Relaxed structures from a DFT study of an O vacancy near the interface of monoclinic HfO2(001) on amorphous SiO2

They can include metastable forms and reference structures, such as a clean host or a free molecule. Learned potentials proposed many of the starting structures, and made any amorphous part.

A reaction's end (H2Hf50O177Si39), relaxed in r2SCAN:
268
Lattice="11.4649 0 0 0.1224 11.5557 0 0 0 26.6217" pbc="T T T"
O 10.483 1.863 0.125
O 0.52 4.105 0.073
O 2.887 8.66 0.139
O 7.932 8.856 0.13
O 3.444 11.344 0.106
O 1.164 6.757 0.231
O 6.155 4.18 0.303
O 2.782 2.32 0.521
O 9.639 5.335 0.539
O 0.591 9.338 0.544
O 7.459 0.27 0.644
Hf 5.684 11.431 0.684
O 5.446 7.024 0.812
Hf 3.532 6.796 1.008
Hf 9.994 9.046 0.999
Hf 0.778 2.261 1.236
Hf 7.755 4.522 1.251
Hf 9.126 0.816 1.425
Hf 4.727 3.21 1.378
Hf 0.127 5.611 1.6
Hf 2.41 10.129 1.581
Hf 6.817 8.022 1.7
O 1.193 0.345 1.797
O 8.303 2.715 1.816
O 3.609 4.903 1.771
O 5.84 9.76 1.901
O 10.629 7.386 2.023
O 5.475 1.475 2.36
O 10.132 10.72 2.427
O 7.749 6.197 2.477
O 0.913 3.802 2.557
O 3.293 8.388 2.61
O 8.612 8.705 2.75
O 10.813 1.779 2.752
O 6.292 4.057 2.825
O 1.694 6.307 2.822
O 3.853 10.997 2.812
O 3.549 2.876 3.249
O 8.15 0.595 3.318
O 10.334 5.153 3.252
O 1.243 9.768 3.296
O 5.904 7.624 3.533
Hf 0.208 0.033 3.674
Hf 7.138 2.331 3.694
Hf 2.626 4.643 3.708
Hf 9.496 7.005 3.733
Hf 4.839 9.385 3.778
Hf 3.973 1.084 4.05
Hf 8.667 10.335 4.128
Hf 10.86 3.383 4.165
Hf 6.322 5.719 4.182
Hf 1.777 7.965 4.153
O 1.935 0.813 4.431
O 8.85 3.092 4.496
O 4.322 5.439 4.477
O 6.656 10.076 4.475
O 11.229 7.592 4.588
O 5.867 1.345 5.048
O 1.312 3.667 5.109
O 8.221 5.962 5.126
O 10.553 10.582 5.083
O 3.653 8.28 5.193
O 11.14 1.499 5.342
O 6.591 3.809 5.383
O 2.066 6.117 5.417
O 8.954 8.421 5.406
O 4.374 10.753 5.386
O 3.595 2.063 5.929
O 1.368 9.016 5.942
O 10.498 4.409 5.976
O 8.284 11.3 5.98
O 5.964 6.608 6.082
Hf 1.586 1.767 6.296
Hf 8.474 4.088 6.344
Hf 6.28 10.988 6.329
Hf 3.932 6.393 6.386
Hf 10.855 8.666 6.368
Hf 9.906 0.452 6.741
Hf 5.322 2.768 6.725
Hf 0.774 5.114 6.782
Hf 7.7 7.386 6.811
Hf 3.109 9.686 6.78
O 8.932 2.244 7.097
O 4.342 4.541 7.118
O 6.705 9.155 7.123
O 2.146 11.48 7.08
O 11.334 6.916 7.256
O 6.211 1.072 7.675
O 1.647 3.399 7.71
O 10.889 10.304 7.704
O 8.586 5.689 7.768
O 4.014 7.986 7.798
O 0.101 1.332 7.923
O 7.013 3.666 7.976
O 2.451 5.961 8.033
O 4.782 10.544 7.988
O 9.354 8.235 8.09
O 1.997 9.321 8.539
O 8.882 0.14 8.61
O 4.287 2.447 8.579
O 11.177 4.792 8.612
O 6.688 7.09 8.705
Hf 7.896 1.921 8.907
Hf 1.067 11.141 8.896
Hf 3.327 4.237 8.954
Hf 5.676 8.848 8.99
Hf 10.248 6.568 9.097
Hf 4.71 0.616 9.339
Hf 0.128 2.957 9.337
Hf 7.135 5.245 9.412
Hf 9.401 9.865 9.437
Hf 2.535 7.577 9.46
O 2.692 0.245 9.721
O 9.608 2.601 9.767
O 5.11 4.951 9.784
O 7.397 9.605 9.757
O 0.548 7.146 9.998
O 6.614 0.867 10.263
O 2.029 3.161 10.289
O 11.298 10.145 10.324
O 8.974 5.498 10.385
O 4.443 7.762 10.415
O 0.382 1.064 10.465
O 7.322 3.361 10.53
O 2.838 5.602 10.605
O 5.109 10.228 10.613
O 9.739 8.009 10.821
O 4.323 1.546 11.145
O 2.167 8.844 11.13
O 11.261 3.949 11.202
O 9.025 10.86 11.279
Hf 2.278 1.331 11.46
O 6.748 6.138 11.502
Hf 9.187 3.679 11.599
Hf 4.762 5.895 11.586
Hf 0.196 8.273 11.738
Hf 7.038 10.476 11.664
Hf 6.2 2.209 11.85
Hf 10.636 0.142 11.881
Hf 1.538 4.608 11.997
Hf 3.871 9.382 12.038
O 5.097 3.91 12.425
Hf 8.412 7.051 12.396
O 7.449 8.758 12.425
O 9.75 1.892 12.512
O 2.813 11.101 12.482
O 1.539 6.84 12.573
O 7.192 0.645 12.844
O 2.588 2.939 12.807
O 0.142 10.078 12.902
O 0.814 0.827 12.954
O 7.734 2.95 13.033
O 4.124 7.552 12.978
O 9.366 5.052 13.058
O 3.329 5.269 13.219
O 10.539 7.17 13.214
O 5.343 10.577 13.159
Si 4.027 3.271 13.512
Si 8.469 1.488 13.625
O 4.864 1.748 13.61
O 0.472 4.8 13.632
Si 2.805 6.763 13.59
Si 1.497 10.887 13.557
H 9.275 0.175 13.833
Si 10.614 5.644 13.94
O 2.252 9.306 13.915
Si 5.057 0.211 14.264
O 8.027 6.888 14.364
O 3.946 3.63 15.043
O 2.468 7.105 15.133
O 3.876 11.474 15.129
H 10.402 10.73 15.196
O 1.394 11.318 15.162
O 8.236 1.795 15.265
O 6.208 0.284 15.373
Si 1.881 8.608 15.374
O 10.457 5.44 15.538
O 0.299 8.607 15.637
Si 8.151 7.442 15.861
O 9.127 8.735 15.868
Si 10.491 9.562 16.045
Si 2.69 11.07 16.116
Si 6.953 1.454 16.208
O 6.698 7.837 16.419
O 5.998 2.766 16.459
Si 4.603 3.594 16.503
O 2.663 9.483 16.488
O 4.744 5.15 16.904
O 8.72 6.441 17.035
Si 10.147 5.697 17.107
O 3.472 2.91 17.421
O 2.687 0.341 17.462
O 4.482 7.736 17.631
O 10.668 10.05 17.574
O 7.228 0.809 17.676
O 11.362 6.62 17.686
Si 5.992 8.347 17.764
O 6.259 9.939 17.815
O 2.47 6.04 18.03
Si 4.071 6.193 17.951
O 10.062 4.452 18.181
Si 2.901 1.701 18.299
Si 7.088 11.071 18.639
Si 1.073 6.361 18.774
O 1.439 2.046 18.863
Si 10.194 10.528 19.035
O 8.571 10.608 19.135
O 6.531 7.761 19.194
O 10.803 0.381 19.354
O 3.994 1.458 19.437
O 4.755 5.799 19.365
Si 10.665 4.31 19.713
O 0.609 5.119 19.708
O 1.264 7.682 19.665
Si 0.347 1.504 19.929
O 6.115 11.354 19.91
Si 6.011 6.516 20.084
O 10.756 9.439 20.098
O 10.892 2.796 20.218
O 7.244 5.507 20.297
O 1.877 10.066 20.483
Si 4.853 0.731 20.582
Si 0.744 8.895 20.567
O 9.691 4.944 20.841
O 1.185 0.943 21.22
O 5.731 1.83 21.361
Si 8.234 5.063 21.497
O 3.846 11.539 21.516
O 5.431 6.915 21.555
Si 2.245 11.206 21.587
O 5.148 4.271 21.993
O 7.672 3.633 22.084
O 0.612 8.444 22.119
Si 6.165 3.047 22.302
Si 4.995 5.765 22.61
O 8.24 6.217 22.662
O 1.783 10.598 23.044
O 3.512 5.901 23.171
Si 0.797 9.339 23.448
O 5.996 2.451 23.813
O 5.982 5.845 23.892
Si 7.378 6.62 23.991
O 10.828 9.84 23.983
O 10.12 0.717 24.347
O 7.1 8.182 24.269
O 11.21 3.01 24.436
O 1.712 4.665 24.391
O 8.306 10.402 24.509
O 3.501 1.443 24.59
Si 3.211 5.19 24.603
O 1.372 8.416 24.64
O 10.724 5.54 24.772
Si 9.828 10.773 24.821
Si 4.793 2.433 24.874
O 4.149 3.903 24.936
Si 0.323 4.377 25.084
Si 11.077 1.634 25.224
O 8.155 6.043 25.297
Si 7.279 9.425 25.306
O 1.113 1.093 25.692
O 5.952 10.226 25.72
O 3.439 6.21 25.777
Si 9.688 6.248 25.785
Si 2.749 1.111 25.989
O 10.136 7.76 26.019
Si 1.388 8.24 26.234
O 5.225 1.842 26.345
O 9.981 10.786 26.443
